Relaxed crystal structures

Ni2O(SO4) (C2/m), relaxed in r2SCAN:
{"group": "C2/m", "cell": {"a": 9.315, "b": 6.296, "c": 7.508, "beta": 119.67}, "sites": [["Ni", "4e", 0.25, 0.25, 0], ["Ni", "4i", 0.0607, 0, 0.2176], ["S", "4i", 0.1135, 0.5, 0.2986], ["O", "4i", 0.154, 0, 0.0393], ["O", "4i", 0.2105, 0.5, 0.1895], ["O", "4i", 0.2201, 0.5, 0.5196], ["O", "8j", 1.0033, 0.3095, 0.2349]]}

Ni5O4S (P63/mmc), relaxed in r2SCAN:
{"group": "P6_3/mmc", "cell": {"a": 3.04, "c": 24.718}, "sites": [["Ni", "2a", 0, 0, 0], ["Ni", "4f", "2/3", "1/3", 0.0939], ["Ni", "4f", "1/3", "2/3", 0.1901], ["O", "4f", "1/3", "2/3", 0.047], ["O", "4e", 0, 0, 0.1407], ["S", "2d", "1/3", "2/3", 0.75]]}

Fe5O4S (P63/mmc), relaxed in r2SCAN:
{"group": "P6_3/mmc", "cell": {"a": 3.12, "c": 25.327}, "sites": [["Fe", "2a", 0, 0, 0], ["Fe", "4f", "2/3", "1/3", 0.0939], ["Fe", "4f", "1/3", "2/3", 0.1874], ["O", "4f", "1/3", "2/3", 0.0467], ["O", "4e", 0, 0, 0.1392], ["S", "2d", "1/3", "2/3", 0.75]]}

Zn5O4S (P63/mmc), relaxed in r2SCAN:
{"group": "P6_3/mmc", "cell": {"a": 3.141, "c": 25.601}, "sites": [["Zn", "2a", 0, 0, 0], ["Zn", "4f", "2/3", "1/3", 0.093], ["Zn", "4f", "1/3", "2/3", 0.1872], ["O", "4f", "1/3", "2/3", 0.0468], ["O", "4e", 0, 0, 0.1403], ["S", "2d", "1/3", "2/3", 0.75]]}

Zn5O4S (Pnma), relaxed in r2SCAN:
{"group": "Pnma", "cell": {"a": 27.103, "b": 3.145, "c": 5.335}, "sites": [["Zn", "4c", -0.0016, 0.25, 0.2517], ["Zn", "4c", 0.0914, 0.25, 0.9169], ["Zn", "4c", 0.9137, 0.25, 0.5912], ["Zn", "4c", 0.1709, 0.25, 0.5802], ["Zn", "4c", 0.8082, 0.25, 0.8932], ["O", "4c", 0.0429, 0.25, 0.5786], ["O", "4c", 0.9535, 0.25, 0.9168], ["O", "4c", 0.142, 0.25, 0.2405], ["O", "4c", 0.8723, 0.25, 0.2792], ["S", "4c", 0.2317, 0.25, 0.8528]]}

V5O4S (P63/mmc), relaxed in r2SCAN:
{"group": "P6_3/mmc", "cell": {"a": 3.219, "c": 24.102}, "sites": [["V", "2a", 0, 0, 0], ["V", "4f", "2/3", "1/3", 0.093], ["V", "4f", "1/3", "2/3", 0.1833], ["O", "4f", "1/3", "2/3", 0.0461], ["O", "4e", 0, 0, 0.137], ["S", "2d", "1/3", "2/3", 0.75]]}
